Relaxed structures from a DFT study of these cases:
- a Si dangling bond (backed by three C) with added F near the interface of SiO2 on the polar faces of 4H-SiC (model 2)
- a Si dangling bond (backed by three C) near the interface of SiO2 on the polar faces of 4H-SiC (model 2)

They can include metastable forms and reference structures, such as a clean host or a free molecule. Learned potentials proposed many of the starting structures, and made any amorphous part.

A periodic cell (C91FH8O62Si119, net moment 1 μB), relaxed in r2SCAN:
281
Lattice="11.0972 0 0 -0.4268 11.089 0 -0.5752 0.4311 25.8088" pbc="T T T"
C 9.682 1.322 0.645
C 1.589 0.623 0.66
C 3.69 2.865 0.683
C 8.815 4.26 0.71
C 5.822 5.069 0.688
C 2.792 5.798 0.705
C 7.952 7.255 0.747
C 4.964 7.996 0.728
C 10.095 9.481 0.748
C 7.07 10.177 0.666
C 4.123 10.984 0.673
C 6.686 2.064 0.757
C 0.703 3.56 0.781
C -0.188 6.508 0.755
C 1.958 8.738 0.754
Si 6.252 0.358 1.349
Si 3.264 1.136 1.327
Si 0.284 1.827 1.332
Si 8.395 2.545 1.333
Si 5.399 3.313 1.31
Si 7.549 5.527 1.33
Si 4.512 6.291 1.324
Si 9.648 7.762 1.348
Si 3.682 9.228 1.288
Si 0.703 9.993 1.319
Si 8.807 10.703 1.286
Si 2.401 4.069 1.362
Si 10.506 4.776 1.38
Si 1.524 7.024 1.37
Si 6.659 8.462 1.355
C 6.25 0.353 3.232
C 3.266 1.108 3.221
C 0.272 1.829 3.225
C 8.39 2.562 3.227
C 5.4 3.325 3.213
C 2.406 4.049 3.237
C 10.51 4.779 3.248
C 7.534 5.524 3.228
C 4.54 6.274 3.212
C 9.65 7.761 3.229
C 6.67 8.487 3.239
C 3.693 9.249 3.19
C 0.692 9.993 3.209
C 8.789 10.708 3.196
C 1.545 7.016 3.25
Si 1.981 8.767 3.838
Si 1.554 0.609 3.865
Si 9.664 1.333 3.856
Si 6.679 2.084 3.854
Si 3.693 2.829 3.866
Si 0.699 3.556 3.879
Si 8.807 4.286 3.87
Si 5.822 5.045 3.856
Si 2.842 5.77 3.857
Si -0.178 6.516 3.856
Si 7.954 7.256 3.865
Si 4.958 8.001 3.852
Si 10.087 9.483 3.85
Si 7.101 10.209 3.86
Si 4.115 10.956 3.856
C 9.665 1.345 5.745
C 6.67 2.09 5.744
C 5.83 5.036 5.746
C 2.889 5.722 5.698
C -0.247 6.498 5.69
C 7.938 7.259 5.748
C 4.954 8.002 5.735
C 1.991 8.828 5.685
C 10.085 9.49 5.735
C 7.1 10.224 5.743
C 4.119 10.97 5.745
C 1.548 0.627 5.756
C 3.693 2.813 5.759
C 0.696 3.562 5.763
C 8.796 4.279 5.756
Si 10.941 0.11 6.391
Si 7.959 0.864 6.372
Si 4.975 1.59 6.393
Si 1.977 2.341 6.404
Si 10.096 3.066 6.399
Si 7.101 3.805 6.396
Si 4.128 4.537 6.384
Si 1.129 5.312 6.407
Si 9.219 6.007 6.367
Si 6.233 6.767 6.373
Si 3.224 7.496 6.381
Si 0.283 8.227 6.388
Si 8.391 8.986 6.368
Si 5.388 9.718 6.368
Si 2.41 10.485 6.377
F 1.527 7.007 7.019
C 7.958 0.884 8.258
C 4.971 1.598 8.296
C 1.981 2.326 8.307
C 10.085 3.066 8.305
C 7.097 3.817 8.3
C 4.115 4.55 8.296
C 9.251 6.006 8.26
C 6.253 6.762 8.264
C 3.307 7.522 8.303
C 0.217 8.298 8.334
C 8.377 8.994 8.255
C 5.393 9.732 8.257
C 2.403 10.473 8.286
C -0.592 11.216 8.297
C 1.113 5.219 8.355
Si 7.98 7.244 8.844
Si 7.102 10.251 8.839
Si 1.544 0.608 8.929
Si 9.654 1.357 8.93
Si 6.676 2.097 8.929
Si 3.686 2.832 8.932
Si 8.808 4.303 8.93
Si 5.813 5.052 8.93
Si -0.157 6.522 8.944
Si 4.968 7.999 8.882
Si 1.976 8.748 8.928
Si 10.059 9.501 8.942
Si 4.114 10.957 8.908
Si 0.691 3.537 8.97
Si 2.834 5.786 8.951
C 7.988 7.234 10.696
C 4.943 7.979 10.732
C 7.111 10.254 10.687
C 1.54 0.612 10.829
C 9.657 1.349 10.836
C 6.685 2.091 10.835
C 3.689 2.831 10.829
C 8.804 4.304 10.834
C 5.812 5.047 10.841
C -0.15 6.527 10.849
C 1.987 8.749 10.822
C 10.074 9.483 10.834
C 4.123 10.953 10.801
C 0.694 3.555 10.862
C 2.834 5.792 10.864
Si 6.682 8.493 11.143
Si 6.27 0.346 11.421
Si 3.26 1.096 11.435
Si 7.525 5.563 11.435
Si 9.639 7.746 11.445
Si 3.712 9.217 11.431
Si 8.78 10.704 11.434
Si 0.258 1.846 11.497
Si 8.39 2.58 11.498
Si 5.398 3.313 11.483
Si 2.405 4.063 11.489
Si 10.509 4.801 11.476
Si 4.541 6.292 11.493
Si 1.559 7.045 11.498
Si 0.7 9.969 11.456
C 6.679 8.482 12.867
C 6.299 0.316 13.332
C 3.27 1.085 13.319
C 7.508 5.595 13.336
C 3.758 9.213 13.339
C 8.764 10.666 13.331
C 0.243 1.858 13.421
C 8.402 2.581 13.443
C 5.406 3.288 13.407
C 2.411 4.069 13.39
C 10.497 4.817 13.366
C 1.558 7.085 13.424
C 9.609 7.744 13.379
C 0.705 9.967 13.352
C 4.552 6.301 13.482
Si 1.547 0.614 13.942
Si 7.782 7.427 13.882
Si 5.208 8.068 13.9
Si 10.077 9.457 13.899
Si 7.048 9.977 13.865
Si 4.164 10.95 13.869
Si 9.647 1.264 14.036
Si 6.701 2.024 14.009
Si 3.675 2.796 13.972
Si 0.681 3.605 14.02
Si 8.783 4.369 13.986
Si 5.842 5.036 13.984
Si -0.177 6.547 13.984
Si 2.053 8.832 14.043
Si 2.805 5.812 14.06
C 6.681 8.505 15.186
H 1.523 0.614 15.408
O 9.983 9.43 15.531
O 4.256 10.903 15.5
O 6.762 1.889 15.641
O 3.598 2.674 15.597
O 8.631 4.524 15.627
O 6.019 5.024 15.621
O -0.051 6.417 15.622
O 9.716 0.913 15.667
O 0.69 3.871 15.665
O 2.507 5.757 15.703
O 2.234 9.231 15.681
Si 1.013 5.365 16.286
H 6.692 8.517 16.271
Si 3.178 10.279 16.533
Si 9.598 10.627 16.52
Si 7.333 4.823 16.56
Si 3.57 2.046 17.076
O 2.928 0.535 17.184
Si 6.593 2.125 17.231
O 7.545 6.091 17.515
O 8.334 10.203 17.463
O -0.24 10.802 17.511
O 7.069 3.618 17.58
O 5.063 1.932 17.662
O 4.042 9.553 17.679
O 0.841 5.481 17.883
O 2.767 3.106 18.003
O 7.498 1.211 18.171
O 5.793 7.721 18.46
Si 7.927 11.095 18.765
O 0.74 1.839 18.874
Si 6.915 6.649 18.888
Si 4.492 8.577 18.86
Si 0.173 0.376 18.976
O 3.281 7.553 19.085
Si 1.927 2.786 19.349
O 9.731 0.462 19.48
Si 0.55 5.411 19.478
O 8.107 7.465 19.583
O 6.345 5.498 19.907
O 10.114 5.777 19.879
O -0.496 8.368 19.927
O 7.065 10.38 19.916
O 1.097 3.997 20
O 0.682 10.661 20.027
O 3.783 5.242 20.291
Si 9.508 7.228 20.311
O 4.765 9.333 20.271
O 5.314 0.801 20.358
O 2.93 2.112 20.414
O 1.415 6.445 20.365
Si 2.996 6.648 20.378
Si 5.698 10.559 20.757
Si 5.231 4.84 20.895
Si 0.201 9.438 20.939
Si 4.36 1.859 21.109
O 5.234 3.231 21.071
O 3.501 7.386 21.719
O 1.405 8.86 21.825
O 9.179 7.454 21.888
O 10.142 9.903 21.982
O 6.027 10.62 22.346
O 5.378 5.43 22.403
O 3.997 1.206 22.553
Si 2.708 8.418 22.658
Si 9.351 8.776 22.817
O 3.553 9.721 23.093
O 8.006 9.402 23.413
Si 6.999 10.647 23.635
Si 3.103 11.183 23.619
O 8.144 1.005 23.762
Si 5.509 4.7 23.832
O 7.023 4.185 23.94
O 1.487 11.062 23.855
O 4.584 3.368 24.023
O 2.441 7.635 24.042
O -0.42 1.145 24.074
O 1.896 2.496 24.112
O 2.708 4.938 24.05
O 10.238 8.307 24.087
O 9.368 3.376 24.193
O 0.449 6.019 24.219
O 8.959 6.013 24.198
Si 1.094 1.161 24.611
Si 9.287 1.805 24.588
Si 3.075 3.467 24.644
Si 8.389 4.581 24.678
Si 1.99 6.224 24.681
Si 10.257 6.828 24.738
O 4.154 0.56 25.045
O 5.234 5.765 25.042
O 6.235 10.389 25.042
H 4.432 8.415 25.443
H 6.104 2.437 25.473
H 0.127 4.006 25.496
H 7.347 7.705 25.459
H 1.347 9.151 25.469
H 9.542 9.877 25.465

A periodic cell (C91FH8O62Si119, charge -1), relaxed in r2SCAN:
281
Lattice="11.0972 0 0 -0.4268 11.089 0 -0.5752 0.4311 25.8088" pbc="T T T"
C 1.588 0.627 0.648
C 9.68 1.316 0.648
C 4.124 10.991 0.648
C 3.693 2.863 0.664
C 8.814 4.257 0.709
C 5.825 5.065 0.662
C 2.787 5.792 0.678
C -0.202 6.501 0.729
C 4.966 7.995 0.704
C 1.951 8.742 0.719
C 10.086 9.474 0.744
C 7.068 10.176 0.676
C 6.686 2.061 0.756
C 0.695 3.559 0.778
C 7.952 7.252 0.75
Si 3.683 9.238 1.246
Si 6.249 0.351 1.347
Si 3.267 1.132 1.319
Si 0.284 1.825 1.333
Si 8.393 2.542 1.336
Si 5.4 3.313 1.302
Si 2.4 4.061 1.345
Si 7.545 5.525 1.328
Si 4.521 6.281 1.286
Si 1.512 7.023 1.327
Si 0.697 9.994 1.303
Si 8.804 10.694 1.293
Si 10.506 4.78 1.384
Si 9.648 7.754 1.355
Si 6.658 8.458 1.359
C 3.691 9.29 3.128
C 6.25 0.354 3.234
C 3.263 1.117 3.216
C 0.27 1.832 3.227
C 8.391 2.566 3.231
C 5.401 3.318 3.208
C 2.405 4.049 3.207
C 7.537 5.522 3.227
C 4.562 6.235 3.153
C 1.513 7.01 3.182
C 9.656 7.753 3.246
C 6.656 8.479 3.233
C 0.687 9.997 3.18
C 8.785 10.706 3.203
C 10.513 4.792 3.263
Si 1.554 0.603 3.85
Si 5.819 5.042 3.833
Si 2.843 5.813 3.798
Si 4.877 7.979 3.829
Si 2.001 8.739 3.779
Si 10.095 9.487 3.836
Si 4.108 10.96 3.833
Si 9.662 1.333 3.852
Si 6.675 2.082 3.85
Si 3.686 2.84 3.853
Si 0.709 3.563 3.864
Si 8.808 4.293 3.869
Si -0.152 6.529 3.864
Si 7.943 7.261 3.859
Si 7.087 10.197 3.853
Si 3.25 7.513 5.61
C 1.909 8.832 5.638
C 9.667 1.347 5.748
C 6.671 2.095 5.748
C 5.816 5.045 5.746
C 2.823 5.679 5.651
C 5.033 8.016 5.739
C 10.083 9.49 5.739
C 7.101 10.228 5.746
C 4.107 10.954 5.745
C 1.554 0.624 5.755
C 3.695 2.82 5.759
C 0.697 3.563 5.765
C 8.809 4.297 5.763
C -0.127 6.529 5.768
C 7.969 7.249 5.752
Si 10.947 0.116 6.38
Si 7.958 0.867 6.362
Si 4.965 1.588 6.381
Si 1.984 2.339 6.388
Si 10.093 3.069 6.388
Si 7.094 3.82 6.389
Si 4.097 4.561 6.378
Si 1.162 5.284 6.385
Si 9.261 6.024 6.374
Si 6.248 6.773 6.368
Si 0.291 8.277 6.37
Si 8.383 8.988 6.356
Si 5.393 9.717 6.362
Si 2.391 10.455 6.371
F 2.75 7.37 7.337
C 7.96 0.883 8.26
C 4.969 1.596 8.301
C 1.982 2.333 8.307
C 10.095 3.074 8.304
C 7.097 3.822 8.306
C 4.103 4.569 8.319
C 1.154 5.293 8.329
C 9.269 6.013 8.273
C 6.249 6.758 8.273
C 0.292 8.258 8.31
C 8.39 8.987 8.256
C 5.386 9.727 8.265
C 2.403 10.453 8.309
C -0.584 11.207 8.297
C 3.228 7.5 8.742
Si 7.986 7.241 8.844
Si 7.11 10.245 8.835
Si 1.544 0.612 8.929
Si 9.662 1.353 8.922
Si 6.678 2.095 8.923
Si 3.688 2.828 8.933
Si 0.704 3.565 8.941
Si 8.812 4.304 8.926
Si 5.813 5.05 8.938
Si -0.133 6.527 8.934
Si 4.999 8.002 8.899
Si 10.087 9.479 8.914
Si 4.115 10.953 8.915
Si 2.823 5.706 9.103
Si 1.926 8.805 9.078
C 7.983 7.233 10.703
C 7.105 10.248 10.691
C 1.535 0.616 10.843
C 9.654 1.347 10.835
C 6.681 2.09 10.839
C 3.684 2.828 10.845
C 8.804 4.304 10.839
C 4.925 7.974 10.761
C 10.08 9.476 10.827
C 4.118 10.95 10.82
C 0.695 3.568 10.853
C 5.806 5.045 10.859
C -0.143 6.53 10.856
C 1.955 8.776 10.934
C 2.818 5.758 10.974
Si 6.679 8.489 11.154
Si 6.269 0.345 11.425
Si 3.257 1.093 11.448
Si 7.523 5.56 11.439
Si 9.639 7.744 11.445
Si 8.779 10.698 11.422
Si 0.252 1.853 11.488
Si 8.386 2.578 11.494
Si 5.395 3.307 11.49
Si 2.395 4.035 11.54
Si 10.508 4.803 11.476
Si 4.541 6.28 11.533
Si 3.707 9.224 11.471
Si 0.675 9.992 11.509
Si 1.545 7.043 11.554
C 6.669 8.477 12.879
C 6.295 0.314 13.344
C 3.264 1.081 13.337
C 7.504 5.592 13.346
C 8.76 10.661 13.326
C 0.233 1.862 13.422
C 8.396 2.578 13.446
C 5.4 3.284 13.419
C 2.4 4.051 13.433
C 10.496 4.817 13.373
C 9.606 7.743 13.386
C 3.755 9.212 13.377
C 0.687 9.981 13.401
C 4.548 6.297 13.519
C 1.549 7.085 13.472
Si 7.78 7.425 13.887
Si 5.206 8.067 13.926
Si 10.061 9.455 13.916
Si 7.044 9.977 13.867
Si 4.161 10.952 13.889
Si 1.536 0.628 13.966
Si 9.639 1.261 14.029
Si 6.697 2.023 14.016
Si 3.673 2.788 13.991
Si 0.667 3.599 14.04
Si 8.781 4.365 13.985
Si 5.841 5.029 13.998
Si -0.189 6.545 14.005
Si 2.796 5.803 14.092
Si 2.042 8.839 14.075
C 6.687 8.507 15.197
H 1.516 0.66 15.433
O 9.948 9.415 15.547
O 4.254 10.916 15.522
O 3.61 2.672 15.616
O 8.638 4.514 15.628
O 6.023 5.005 15.635
O -0.073 6.407 15.645
O 9.702 0.907 15.664
O 6.756 1.893 15.652
O 0.664 3.862 15.687
O 2.49 5.743 15.735
O 2.227 9.245 15.713
Si 0.992 5.354 16.306
H 6.707 8.523 16.282
Si 9.58 10.626 16.524
Si 7.345 4.816 16.562
Si 3.178 10.291 16.556
Si 3.571 2.058 17.096
O 2.932 0.546 17.213
Si 6.593 2.131 17.243
O 7.554 6.094 17.504
O 8.322 10.205 17.476
O -0.253 10.806 17.508
O 7.094 3.616 17.593
O 5.063 1.961 17.686
O 4.046 9.563 17.698
O 0.822 5.471 17.902
O 2.754 3.123 18.006
O 7.486 1.207 18.183
O 5.788 7.716 18.45
Si 7.92 11.096 18.777
O 0.73 1.846 18.864
Si 6.916 6.648 18.875
Si 4.494 8.572 18.869
Si 0.166 0.38 18.972
O 3.278 7.553 19.088
Si 1.917 2.788 19.35
O 9.726 0.471 19.481
Si 0.542 5.407 19.498
O 8.108 7.467 19.565
O 6.348 5.49 19.884
O 10.108 5.776 19.896
O -0.494 8.365 19.922
O 7.069 10.375 19.93
O 1.087 3.991 20.018
O 0.677 10.663 20.016
O 5.308 0.784 20.338
O 3.786 5.241 20.282
Si 9.502 7.233 20.31
O 4.778 9.316 20.281
O 2.926 2.1 20.394
O 1.417 6.439 20.373
Si 2.999 6.645 20.383
Si 5.697 10.554 20.767
Si 5.237 4.83 20.877
Si 0.203 9.438 20.934
O 5.234 3.219 21.03
Si 4.358 1.849 21.088
O 3.509 7.386 21.718
O 1.418 8.862 21.801
O 9.156 7.466 21.876
O 10.146 9.902 21.974
O 5.404 5.411 22.38
O 6.019 10.634 22.351
O 3.992 1.199 22.524
Si 2.71 8.419 22.657
Si 9.344 8.782 22.813
O 3.551 9.724 23.09
O 8 9.415 23.395
Si 6.995 10.659 23.643
Si 3.1 11.192 23.611
O 8.147 1.013 23.753
Si 5.524 4.678 23.814
O 1.484 11.067 23.838
O 7.034 4.149 23.922
O 4.579 3.361 23.988
O 2.707 4.934 24.025
O 2.424 7.627 24.023
O -0.422 1.139 24.066
O 1.892 2.499 24.09
O 10.231 8.296 24.069
O 9.378 3.371 24.195
O 0.437 6.012 24.194
O 8.946 5.999 24.17
Si 1.093 1.166 24.607
Si 9.29 1.802 24.596
Si 3.076 3.464 24.63
Si 8.388 4.569 24.678
Si 1.979 6.212 24.666
Si 10.241 6.814 24.723
O 4.156 0.602 25.015
O 5.264 5.752 25.008
O 6.236 10.398 25.041
H 4.455 8.418 25.42
H 1.328 9.164 25.436
H 6.109 2.431 25.472
H 0.102 4.005 25.493
H 7.355 7.702 25.463
H 9.512 9.861 25.462

A periodic cell (C91FH8O62Si119, charge +1), relaxed in r2SCAN:
281
Lattice="11.0972 0 0 -0.4268 11.089 0 -0.5752 0.4311 25.8088" pbc="T T T"
C 1.614 0.641 0.645
C 9.71 1.333 0.645
C 3.72 2.871 0.661
C 8.85 4.271 0.713
C 5.855 5.075 0.671
C 2.821 5.802 0.682
C -0.159 6.516 0.741
C 7.99 7.263 0.749
C 4.999 8.006 0.713
C 1.988 8.753 0.731
C 10.119 9.487 0.739
C 7.1 10.191 0.67
C 4.152 10.996 0.662
C 6.718 2.074 0.752
C 0.725 3.571 0.777
Si 6.283 0.366 1.337
Si 3.293 1.145 1.308
Si 0.312 1.838 1.323
Si 8.426 2.555 1.328
Si 5.429 3.32 1.288
Si 2.43 4.067 1.326
Si 7.581 5.533 1.317
Si 4.545 6.296 1.287
Si 1.553 7.033 1.326
Si 9.688 7.767 1.346
Si 6.698 8.472 1.336
Si 3.715 9.241 1.254
Si 0.727 10.011 1.28
Si 8.838 10.712 1.276
Si 10.539 4.793 1.38
C 6.28 0.366 3.229
C 3.295 1.122 3.211
C 0.303 1.845 3.226
C 8.423 2.577 3.228
C 5.428 3.336 3.2
C 2.432 4.042 3.202
C 7.564 5.535 3.222
C 4.568 6.281 3.189
C 1.58 7.03 3.208
C 9.7 7.766 3.241
C 6.713 8.497 3.231
C 3.721 9.264 3.168
C 0.71 10.021 3.172
C 8.825 10.72 3.194
C 10.548 4.806 3.265
Si 1.982 8.798 3.747
Si 1.585 0.626 3.85
Si 9.696 1.349 3.848
Si 6.708 2.1 3.842
Si 3.724 2.841 3.85
Si 5.851 5.051 3.831
Si 2.856 5.755 3.769
Si 7.998 7.263 3.847
Si 4.999 8.016 3.785
Si 10.122 9.499 3.834
Si 7.136 10.228 3.84
Si 4.141 10.976 3.833
Si 0.731 3.569 3.869
Si 8.839 4.302 3.864
Si -0.113 6.538 3.869
C 2.869 5.739 5.625
C 1.985 8.809 5.604
C 9.705 1.359 5.743
C 6.701 2.107 5.74
C 5.85 5.047 5.734
C 8.003 7.265 5.735
C 4.988 8.01 5.723
C 10.137 9.497 5.738
C 7.144 10.234 5.728
C 4.139 10.981 5.734
C 1.59 0.622 5.756
C 3.72 2.843 5.758
C 0.741 3.578 5.773
C 8.843 4.308 5.757
C -0.091 6.539 5.767
Si 3.23 7.507 5.966
Si 6.296 6.758 6.328
Si 5.427 9.764 6.321
Si -0.119 0.129 6.389
Si 7.994 0.887 6.359
Si 4.998 1.615 6.388
Si 2.014 2.342 6.405
Si 10.129 3.083 6.397
Si 7.133 3.826 6.39
Si 4.14 4.576 6.38
Si 1.19 5.303 6.407
Si 9.299 6.028 6.376
Si 0.331 8.272 6.386
Si 8.433 8.999 6.352
Si 2.438 10.468 6.372
F 2.653 7.355 7.457
C 8.001 0.915 8.247
C 6.349 6.75 8.223
C 8.443 8.997 8.243
C 5.465 9.792 8.211
C 4.99 1.613 8.3
C 2.009 2.333 8.313
C 10.135 3.093 8.304
C 7.123 3.835 8.301
C 4.13 4.598 8.311
C 9.328 6.014 8.264
C 0.375 8.265 8.329
C 2.445 10.436 8.299
C -0.554 11.214 8.295
C 1.234 5.324 8.353
Si 5.202 8.066 8.724
Si 8.062 7.241 8.823
Si 7.176 10.284 8.812
Si 1.57 0.603 8.941
Si 9.696 1.371 8.925
Si 6.699 2.107 8.927
Si 3.701 2.847 8.946
Si 8.841 4.31 8.93
Si 5.836 5.056 8.936
Si -0.083 6.534 8.947
Si 10.143 9.483 8.924
Si 4.136 10.967 8.913
Si 0.743 3.583 8.961
Si 2.066 8.768 9.125
Si 2.923 5.797 9.158
C 3.632 7.604 9.353
C 7.949 7.222 10.668
C 4.6 7.881 10.672
C 7.066 10.24 10.654
C 1.516 0.609 10.845
C 9.632 1.337 10.826
C 6.665 2.086 10.832
C 3.666 2.822 10.85
C 8.787 4.3 10.832
C 10.05 9.474 10.819
C 4.095 10.935 10.811
C 0.67 3.552 10.86
C 5.778 5.047 10.851
C -0.168 6.526 10.856
C 2.764 5.708 11.025
Si 6.609 8.468 11.041
C 1.883 8.79 10.976
Si 6.235 0.343 11.418
Si 7.495 5.545 11.431
Si 9.61 7.743 11.438
Si 8.747 10.684 11.409
Si 3.232 1.089 11.457
Si 0.225 1.841 11.495
Si 8.367 2.57 11.496
Si 5.374 3.297 11.498
Si 10.486 4.796 11.483
Si 3.603 9.249 11.525
Si 0.624 9.996 11.533
Si 2.354 4.003 11.57
Si 4.467 6.205 11.597
Si 1.506 7.035 11.593
C 6.526 8.434 12.773
C 6.248 0.303 13.328
C 3.226 1.067 13.343
C 7.46 5.575 13.327
C 8.699 10.637 13.298
C 0.188 1.845 13.42
C 8.36 2.566 13.436
C 5.366 3.271 13.42
C 10.459 4.806 13.372
C 9.546 7.731 13.362
C 3.693 9.207 13.401
C 0.628 9.977 13.422
C 2.354 4.022 13.458
C 4.492 6.266 13.545
C 1.497 7.075 13.5
Si 7.706 7.41 13.809
Si 6.976 9.947 13.79
Si 5.131 8.044 13.908
Si 9.999 9.441 13.916
Si 4.12 10.944 13.909
Si 1.492 0.622 13.984
Si 9.59 1.238 14.022
Si 6.665 2.01 14.021
Si 3.638 2.773 14.011
Si 8.744 4.353 13.983
Si 5.805 5.011 14.014
Si -0.246 6.531 14.019
Si 0.618 3.579 14.057
Si 2.734 5.777 14.124
Si 1.98 8.835 14.11
C 6.648 8.491 15.103
H 1.486 0.673 15.449
O 9.87 9.384 15.54
O 4.227 10.899 15.534
O 9.653 0.875 15.645
O 3.598 2.659 15.631
O 8.603 4.506 15.618
O 6.001 5.007 15.64
O 6.731 1.876 15.651
O 0.6 3.842 15.698
O -0.138 6.388 15.655
O 2.185 9.246 15.734
O 2.425 5.72 15.757
H 6.71 8.517 16.186
Si 0.923 5.334 16.328
Si 9.537 10.603 16.523
Si 7.323 4.812 16.573
Si 3.15 10.285 16.58
Si 3.558 2.051 17.118
O 2.906 0.544 17.222
Si 6.58 2.115 17.249
O 7.544 6.091 17.505
O 8.289 10.185 17.482
O -0.278 10.803 17.476
O 7.069 3.606 17.59
O 5.053 1.933 17.693
O 4.018 9.554 17.714
O 0.758 5.444 17.92
O 2.755 3.122 18.029
O 7.486 1.202 18.184
O 5.796 7.732 18.438
Si 7.913 11.088 18.785
Si 0.164 0.367 18.949
O 0.735 1.831 18.858
Si 6.908 6.652 18.878
Si 4.492 8.563 18.877
O 3.291 7.525 19.093
Si 1.909 2.778 19.369
O 9.729 0.453 19.473
Si 0.516 5.386 19.525
O 8.1 7.456 19.584
O 6.325 5.495 19.878
O 10.089 5.756 19.947
O -0.5 8.344 19.931
O 7.066 10.374 19.944
O 1.071 3.972 20.04
O 0.684 10.636 19.976
O 3.768 5.213 20.307
Si 9.491 7.223 20.331
O 4.775 9.304 20.293
O 5.3 0.773 20.357
O 2.921 2.093 20.417
O 1.408 6.428 20.372
Si 2.991 6.623 20.386
Si 5.693 10.544 20.775
Si 5.232 4.824 20.879
Si 0.211 9.43 20.915
O 5.241 3.215 21.049
Si 4.359 1.848 21.099
O 3.502 7.365 21.724
O 1.427 8.869 21.797
O 9.152 7.48 21.9
O 10.168 9.912 21.967
O 5.412 5.417 22.384
O 6.031 10.624 22.361
O 4.008 1.214 22.553
Si 2.72 8.422 22.643
Si 9.369 8.801 22.816
O 3.566 9.722 23.086
O 8.043 9.444 23.433
Si 7.013 10.67 23.64
Si 3.12 11.186 23.612
O 8.147 1.034 23.769
Si 5.539 4.701 23.817
O 7.051 4.184 23.947
O 1.504 11.067 23.853
O 4.614 3.371 24.012
O 2.737 4.944 24.028
O 2.442 7.649 24.034
O -0.406 1.147 24.067
O 1.911 2.51 24.094
O -0.83 8.316 24.075
O 9.403 3.39 24.195
O 0.466 6.013 24.209
O 8.974 6.026 24.193
Si 1.112 1.174 24.592
Si 9.307 1.818 24.582
Si 3.102 3.47 24.619
Si 8.418 4.59 24.675
Si 2.011 6.226 24.654
Si 10.278 6.836 24.719
O 4.175 0.575 25.034
O 5.264 5.774 25.024
O 6.253 10.403 25.047
H 4.474 8.43 25.427
H 1.378 9.17 25.446
H 6.142 2.445 25.468
H 0.127 4.018 25.491
H 7.397 7.717 25.461
H 9.543 9.869 25.457
